Relaxed structures from a DFT study of TiCp(NH)Cl2 adsorbed on N/Ti-terminated TiN(100)

They can include metastable forms and reference structures, such as a clean host or a free molecule. Learned potentials proposed many of the starting structures, and made any amorphous part.

A slab (C5Cl2H6N49Ti49), relaxed in rev-vdW-DF2 with the first 48 atoms held:
111
Lattice="10.7848 0 0 -4.148 9.9552 0 0 0 25" pbc="T T F"
N 0.01 0 6
Ti 2.084 0.415 6
N 4.158 0.83 6
Ti 6.232 1.244 6
N 8.306 1.659 6
Ti -0.405 2.074 6
N 1.669 2.489 6
Ti 3.743 2.904 6
N 5.817 3.318 6
Ti 7.891 3.733 6
N -0.82 4.148 6
Ti 1.254 4.563 6
N 3.328 4.978 6
Ti 5.402 5.392 6
N 7.476 5.807 6
Ti -1.234 6.222 6
N 0.84 6.637 6
Ti 2.914 7.052 6
N 4.988 7.466 6
Ti 7.062 7.881 6
N -1.649 8.296 6
Ti 0.425 8.711 6
N 2.499 9.126 6
Ti 4.573 9.54 6
Ti 0.01 0 8.115
N 2.084 0.415 8.115
Ti 4.158 0.83 8.115
N 6.232 1.244 8.115
Ti 8.306 1.659 8.115
N -0.405 2.074 8.115
Ti 1.669 2.489 8.115
N 3.743 2.904 8.115
Ti 5.817 3.318 8.115
N 7.891 3.733 8.115
Ti -0.82 4.148 8.115
N 1.254 4.563 8.115
Ti 3.328 4.978 8.115
N 5.402 5.392 8.115
Ti 7.476 5.807 8.115
N -1.234 6.222 8.115
Ti 0.84 6.637 8.115
N 2.914 7.052 8.115
Ti 4.988 7.466 8.115
N 7.062 7.881 8.115
Ti -1.649 8.296 8.115
N 0.425 8.711 8.115
Ti 2.499 9.126 8.115
N 4.573 9.54 8.115
N 0.01 0 10.242
Ti 2.084 0.409 10.221
N 4.16 0.834 10.244
Ti 6.234 1.266 10.226
N 8.304 1.658 10.242
Ti -0.413 2.069 10.218
N 1.673 2.49 10.244
Ti 3.759 2.931 10.229
Ti 7.866 3.728 10.22
N -0.819 4.149 10.241
Ti 1.284 4.575 10.225
N 7.469 5.806 10.244
Ti -1.232 6.227 10.218
N 0.845 6.637 10.242
Ti 2.931 7.029 10.228
Ti 7.05 7.88 10.224
N -1.651 8.295 10.24
Ti 0.428 8.704 10.218
N 2.501 9.124 10.246
Ti 4.577 9.532 10.227
N 5.814 3.323 10.253
N 3.327 4.977 10.259
Ti 5.37 5.383 10.253
N 4.988 7.463 10.254
Ti 0.012 0 12.236
Ti 4.16 0.826 12.233
Ti 8.309 1.66 12.235
Ti 1.67 2.485 12.23
Ti -0.826 4.148 12.224
Ti 7.478 5.809 12.235
Ti 0.84 6.641 12.232
Ti -1.647 8.295 12.232
Ti 2.501 9.129 12.233
Ti 5.821 3.317 12.322
N 1.227 4.556 12.347
N 2.905 7.069 12.348
Ti 4.991 7.47 12.321
N 2.086 0.415 12.386
N 6.235 1.236 12.373
N -0.403 2.075 12.383
N 3.739 2.883 12.35
N 7.91 3.736 12.351
Ti 3.324 4.976 12.406
N 5.412 5.395 12.364
N -1.234 6.222 12.382
N 7.08 7.887 12.354
N 0.428 8.712 12.384
N 4.574 9.548 12.375
N 3.005 4.928 14.531
H 2.01 4.753 14.694
Cl 5.989 3.515 14.936
Cl 5.226 7.338 14.939
Ti 4.433 5.191 15.573
H 2.242 3.689 17.056
H 2.142 6.387 17.154
C 3.064 4.351 17.31
C 3.012 5.77 17.364
H 4.764 2.933 17.604
C 4.39 3.953 17.607
C 4.306 6.241 17.708
H 4.599 7.282 17.798
C 5.16 5.121 17.851
H 6.226 5.151 18.059

A slab (C5Cl2H6N49Ti49), relaxed in rev-vdW-DF2 with the first 48 atoms held:
111
Lattice="10.7848 0 0 -4.148 9.9552 0 0 0 25" pbc="T T F"
N 0.01 0 6
Ti 2.084 0.415 6
N 4.158 0.83 6
Ti 6.232 1.244 6
N 8.306 1.659 6
Ti -0.405 2.074 6
N 1.669 2.489 6
Ti 3.743 2.904 6
N 5.817 3.318 6
Ti 7.891 3.733 6
N -0.82 4.148 6
Ti 1.254 4.563 6
N 3.328 4.978 6
Ti 5.402 5.392 6
N 7.476 5.807 6
Ti -1.234 6.222 6
N 0.84 6.637 6
Ti 2.914 7.052 6
N 4.988 7.466 6
Ti 7.062 7.881 6
N -1.649 8.296 6
Ti 0.425 8.711 6
N 2.499 9.126 6
Ti 4.573 9.54 6
Ti 0.01 0 8.115
N 2.084 0.415 8.115
Ti 4.158 0.83 8.115
N 6.232 1.244 8.115
Ti 8.306 1.659 8.115
N -0.405 2.074 8.115
Ti 1.669 2.489 8.115
N 3.743 2.904 8.115
Ti 5.817 3.318 8.115
N 7.891 3.733 8.115
Ti -0.82 4.148 8.115
N 1.254 4.563 8.115
Ti 3.328 4.978 8.115
N 5.402 5.392 8.115
Ti 7.476 5.807 8.115
N -1.234 6.222 8.115
Ti 0.84 6.637 8.115
N 2.914 7.052 8.115
Ti 4.988 7.466 8.115
N 7.062 7.881 8.115
Ti -1.649 8.296 8.115
N 0.425 8.711 8.115
Ti 2.499 9.126 8.115
N 4.573 9.54 8.115
Ti 2.065 0.389 10.229
N 4.154 0.826 10.244
Ti 6.24 1.244 10.218
N 8.308 1.654 10.242
Ti -0.404 2.042 10.225
N 1.67 2.485 10.244
Ti 3.749 2.906 10.221
N 5.818 3.32 10.24
Ti 7.888 3.729 10.218
N -0.82 4.147 10.241
Ti 1.256 4.572 10.219
N 3.329 4.978 10.242
Ti 5.399 5.404 10.224
N 7.475 5.815 10.244
Ti -1.239 6.247 10.22
N 0.84 6.639 10.242
Ti 2.923 7.051 10.227
Ti 0.406 8.701 10.226
N 2.501 9.124 10.246
Ti 4.601 9.533 10.228
N 0.01 0.002 10.259
N 4.991 7.467 10.254
Ti 7.058 7.915 10.253
N -1.655 8.297 10.253
Ti 4.162 0.829 12.233
Ti 8.302 1.657 12.232
Ti 1.673 2.49 12.23
Ti 5.819 3.316 12.232
Ti -0.822 4.154 12.224
Ti 3.329 4.976 12.236
Ti 7.475 5.805 12.235
Ti 0.84 6.634 12.235
Ti 2.497 9.122 12.233
N -0.409 2.102 12.347
Ti 4.985 7.462 12.321
Ti -1.646 8.293 12.322
N 4.553 9.542 12.348
Ti 0.01 0.004 12.406
N 2.101 0.427 12.35
N 6.232 1.241 12.384
N 3.744 2.901 12.386
N 7.891 3.733 12.382
N 1.254 4.561 12.383
N 5.405 5.373 12.354
N -1.23 6.204 12.351
N 2.907 7.047 12.374
N 7.063 7.872 12.364
N 0.434 8.711 12.373
N -0.065 0.317 14.531
H -0.282 1.305 14.695
Cl 5.197 7.295 14.939
Cl -1.767 8.059 14.936
Ti 6.874 8.853 15.574
H 9.084 0.625 17.138
H 0.863 1.475 17.061
C 0.528 0.473 17.312
C 9.965 0.026 17.355
C -2.786 9.325 17.619
H -1.7 9.332 17.627
C 5.824 8.604 17.698
H 4.951 7.965 17.779
C 7.171 8.196 17.854
H 7.515 7.186 18.065

A slab (C5Cl2H6N49Ti49, net moment 0.3 μB), relaxed in rev-vdW-DF2 with the first 48 atoms held:
111
Lattice="10.7848 0 0 -4.148 9.9552 0 0 0 25" pbc="T T F"
N 0.01 0 6
Ti 2.084 0.415 6
N 4.158 0.83 6
Ti 6.232 1.244 6
N 8.306 1.659 6
Ti -0.405 2.074 6
N 1.669 2.489 6
Ti 3.743 2.904 6
N 5.817 3.318 6
Ti 7.891 3.733 6
N -0.82 4.148 6
Ti 1.254 4.563 6
N 3.328 4.978 6
Ti 5.402 5.392 6
N 7.476 5.807 6
Ti -1.234 6.222 6
N 0.84 6.637 6
Ti 2.914 7.052 6
N 4.988 7.466 6
Ti 7.062 7.881 6
N -1.649 8.296 6
Ti 0.425 8.711 6
N 2.499 9.126 6
Ti 4.573 9.54 6
Ti 0.01 0 8.115
N 2.084 0.415 8.115
Ti 4.158 0.83 8.115
N 6.232 1.244 8.115
Ti 8.306 1.659 8.115
N -0.405 2.074 8.115
Ti 1.669 2.489 8.115
N 3.743 2.904 8.115
Ti 5.817 3.318 8.115
N 7.891 3.733 8.115
Ti -0.82 4.148 8.115
N 1.254 4.563 8.115
Ti 3.328 4.978 8.115
N 5.402 5.392 8.115
Ti 7.476 5.807 8.115
N -1.234 6.222 8.115
Ti 0.84 6.637 8.115
N 2.914 7.052 8.115
Ti 4.988 7.466 8.115
N 7.062 7.881 8.115
Ti -1.649 8.296 8.115
N 0.425 8.711 8.115
Ti 2.499 9.126 8.115
N 4.573 9.54 8.115
N 0.014 0.001 10.242
Ti 2.111 0.437 10.228
Ti 6.197 1.237 10.219
N 8.302 1.658 10.239
Ti -0.386 2.084 10.215
Ti 3.723 2.882 10.246
N 5.813 3.318 10.243
Ti 7.895 3.739 10.219
N -0.814 4.149 10.241
Ti 1.272 4.546 10.235
Ti 5.389 5.392 10.221
N 7.476 5.807 10.241
Ti -1.228 6.218 10.219
N 0.842 6.639 10.249
Ti 2.916 7.041 10.23
N 4.987 7.465 10.242
Ti 7.061 7.876 10.222
N -1.647 8.3 10.247
Ti 0.424 8.742 10.232
N 2.496 9.124 10.242
Ti 4.563 9.534 10.218
N 4.157 0.832 10.264
N 1.668 2.488 10.252
N 3.329 4.97 10.258
Ti 8.308 1.661 12.221
Ti 5.828 3.322 12.236
Ti -0.823 4.152 12.234
Ti 7.481 5.809 12.231
Ti 0.845 6.629 12.239
Ti 4.988 7.465 12.237
Ti -1.644 8.301 12.239
Ti 2.499 9.127 12.233
Ti -4.145 9.949 12.229
N 2.07 0.401 12.347
N 6.254 1.248 12.343
N -0.432 2.067 12.328
Ti 1.637 2.482 12.322
N 3.748 2.907 12.343
Ti 3.338 4.97 12.327
N 5.423 5.399 12.34
Ti 4.152 0.864 12.45
N 7.892 3.734 12.384
N 1.244 4.571 12.368
N -1.232 6.226 12.383
N 2.916 7.057 12.384
N 7.064 7.882 12.385
N 0.429 8.704 12.382
N 4.572 9.542 12.383
N 4.282 1.03 14.54
H 4.843 0.248 14.894
Cl 1.213 2.285 14.899
Cl 3.751 4.669 14.918
Ti 3.475 2.34 15.536
H 5.958 1.391 17.047
H -0.374 9.765 17.209
C 4.949 1.715 17.289
C 3.801 0.884 17.372
C 4.542 3.05 17.535
H 5.178 3.93 17.504
C 2.686 1.707 17.673
H 1.656 1.375 17.77
C 3.142 3.046 17.773
H 2.521 3.923 17.935

A slab (C5Cl2H6N49Ti49, net moment 0.3 μB), relaxed in rev-vdW-DF2 with the first 48 atoms held:
111
Lattice="10.7848 0 0 -4.148 9.9552 0 0 0 25" pbc="T T F"
N 0.01 0 6
Ti 2.084 0.415 6
N 4.158 0.83 6
Ti 6.232 1.244 6
N 8.306 1.659 6
Ti -0.405 2.074 6
N 1.669 2.489 6
Ti 3.743 2.904 6
N 5.817 3.318 6
Ti 7.891 3.733 6
N -0.82 4.148 6
Ti 1.254 4.563 6
N 3.328 4.978 6
Ti 5.402 5.392 6
N 7.476 5.807 6
Ti -1.234 6.222 6
N 0.84 6.637 6
Ti 2.914 7.052 6
N 4.988 7.466 6
Ti 7.062 7.881 6
N -1.649 8.296 6
Ti 0.425 8.711 6
N 2.499 9.126 6
Ti 4.573 9.54 6
Ti 0.01 0 8.115
N 2.084 0.415 8.115
Ti 4.158 0.83 8.115
N 6.232 1.244 8.115
Ti 8.306 1.659 8.115
N -0.405 2.074 8.115
Ti 1.669 2.489 8.115
N 3.743 2.904 8.115
Ti 5.817 3.318 8.115
N 7.891 3.733 8.115
Ti -0.82 4.148 8.115
N 1.254 4.563 8.115
Ti 3.328 4.978 8.115
N 5.402 5.392 8.115
Ti 7.476 5.807 8.115
N -1.234 6.222 8.115
Ti 0.84 6.637 8.115
N 2.914 7.052 8.115
Ti 4.988 7.466 8.115
N 7.062 7.881 8.115
Ti -1.649 8.296 8.115
N 0.425 8.711 8.115
Ti 2.499 9.126 8.115
N 4.573 9.54 8.115
N 0.009 0.004 10.242
Ti 2.086 0.436 10.215
N 4.157 0.835 10.241
Ti 6.225 1.249 10.219
N 8.309 1.663 10.247
Ti -0.395 2.108 10.228
Ti 3.721 2.913 10.235
N 5.818 3.322 10.249
Ti 7.921 3.745 10.232
Ti 1.242 4.536 10.247
Ti 5.392 5.391 10.23
N 7.476 5.804 10.242
Ti -1.228 6.187 10.219
N 0.841 6.633 10.243
Ti 2.919 7.04 10.221
N 4.987 7.465 10.242
Ti 7.06 7.87 10.218
N -1.648 8.292 10.239
Ti 0.428 8.716 10.219
N 2.499 9.126 10.241
Ti 4.569 9.538 10.222
N 1.668 2.488 10.252
N -0.817 4.147 10.263
N 3.321 4.976 10.258
Ti 4.163 0.828 12.234
Ti 8.309 1.666 12.239
Ti 5.807 3.321 12.239
Ti 7.478 5.808 12.233
Ti 0.839 6.649 12.236
Ti 4.986 7.466 12.236
Ti -1.648 8.299 12.222
Ti 2.499 9.13 12.231
Ti -4.141 9.946 12.229
N 2.088 0.387 12.328
N -0.412 2.055 12.346
Ti 1.675 2.456 12.322
N 1.255 4.569 12.345
Ti 3.317 4.984 12.327
N -1.239 6.244 12.344
N 2.912 7.074 12.339
N 6.234 1.248 12.383
N 3.755 2.898 12.368
N 7.883 3.734 12.382
Ti -0.786 4.155 12.45
N 5.406 5.397 12.384
N 7.063 7.881 12.382
N 0.425 8.712 12.384
N 4.573 9.543 12.385
N -0.691 4.317 14.54
Cl 1.663 1.995 14.899
H -1.635 4.502 14.897
Cl 2.877 5.261 14.916
Ti 0.836 4.104 15.532
H -1.133 5.904 17.027
H 9.252 3.24 17.242
C -0.379 5.161 17.277
C -0.59 3.761 17.387
H 1.484 6.386 17.447
C 0.996 5.416 17.503
C 0.657 3.155 17.692
H 0.836 2.09 17.81
C 1.637 4.176 17.763
H 2.702 4.031 17.919

A slab (C5Cl2H6N49Ti49), relaxed in rev-vdW-DF2 with the first 48 atoms held:
111
Lattice="10.7848 0 0 -4.148 9.9552 0 0 0 25" pbc="T T F"
N 0.01 0 6
Ti 2.084 0.415 6
N 4.158 0.83 6
Ti 6.232 1.244 6
N 8.306 1.659 6
Ti -0.405 2.074 6
N 1.669 2.489 6
Ti 3.743 2.904 6
N 5.817 3.318 6
Ti 7.891 3.733 6
N -0.82 4.148 6
Ti 1.254 4.563 6
N 3.328 4.978 6
Ti 5.402 5.392 6
N 7.476 5.807 6
Ti -1.234 6.222 6
N 0.84 6.637 6
Ti 2.914 7.052 6
N 4.988 7.466 6
Ti 7.062 7.881 6
N -1.649 8.296 6
Ti 0.425 8.711 6
N 2.499 9.126 6
Ti 4.573 9.54 6
Ti 0.01 0 8.115
N 2.084 0.415 8.115
Ti 4.158 0.83 8.115
N 6.232 1.244 8.115
Ti 8.306 1.659 8.115
N -0.405 2.074 8.115
Ti 1.669 2.489 8.115
N 3.743 2.904 8.115
Ti 5.817 3.318 8.115
N 7.891 3.733 8.115
Ti -0.82 4.148 8.115
N 1.254 4.563 8.115
Ti 3.328 4.978 8.115
N 5.402 5.392 8.115
Ti 7.476 5.807 8.115
N -1.234 6.222 8.115
Ti 0.84 6.637 8.115
N 2.914 7.052 8.115
Ti 4.988 7.466 8.115
N 7.062 7.881 8.115
Ti -1.649 8.296 8.115
N 0.425 8.711 8.115
Ti 2.499 9.126 8.115
N 4.573 9.54 8.115
N 0.01 0 10.242
Ti 2.107 0.436 10.217
Ti 6.2 1.253 10.22
N 8.303 1.654 10.242
Ti -0.392 2.083 10.218
Ti 7.868 3.737 10.22
N -0.823 4.148 10.232
Ti 1.267 4.544 10.216
Ti 5.395 5.404 10.225
N 7.472 5.81 10.242
Ti -1.241 6.214 10.205
N 0.841 6.644 10.237
Ti 2.944 7.054 10.217
Ti 7.027 7.872 10.214
N -1.655 8.297 10.241
Ti 0.427 8.758 10.228
N 2.498 9.129 10.245
Ti 4.564 9.511 10.212
N 4.158 0.829 10.259
N 1.682 2.488 10.258
N 5.816 3.322 10.255
N 3.332 4.968 10.261
N 4.985 7.464 10.267
Ti 3.764 2.876 10.373
Ti 8.321 1.657 12.219
Ti -0.833 4.166 12.216
Ti 7.476 5.826 12.235
Ti 0.817 6.643 12.212
Ti -1.659 8.293 12.221
Ti 2.515 9.115 12.239
Ti 6.631 9.934 12.227
N 2.05 0.394 12.327
N 6.267 1.234 12.32
Ti 1.605 2.477 12.282
N 7.925 3.742 12.328
N 1.238 4.578 12.346
Ti 3.319 5.04 12.268
N 5.408 5.399 12.323
N 2.893 7.049 12.346
N 7.073 7.889 12.346
N 4.571 9.555 12.336
N -0.411 2.074 12.383
Ti 5.88 3.333 12.356
N -1.238 6.227 12.372
Ti 4.998 7.475 12.449
N 0.426 8.678 12.371
Ti 4.177 0.78 12.458
N 3.744 2.908 12.504
N 4.098 0.87 14.469
Ti 3.863 2.693 14.524
H 0.765 3.035 14.609
Cl 6.103 3.417 14.842
H 2.231 5.347 14.77
Cl 4.963 7.474 14.817
H 3.997 0.071 15.101
C 1.674 3.193 15.193
C 2.414 4.419 15.31
C 2.194 2.284 16.157
H 1.843 1.268 16.32
C 3.388 4.241 16.315
H 4.135 4.979 16.594
C 3.257 2.924 16.837
H 3.89 2.475 17.598
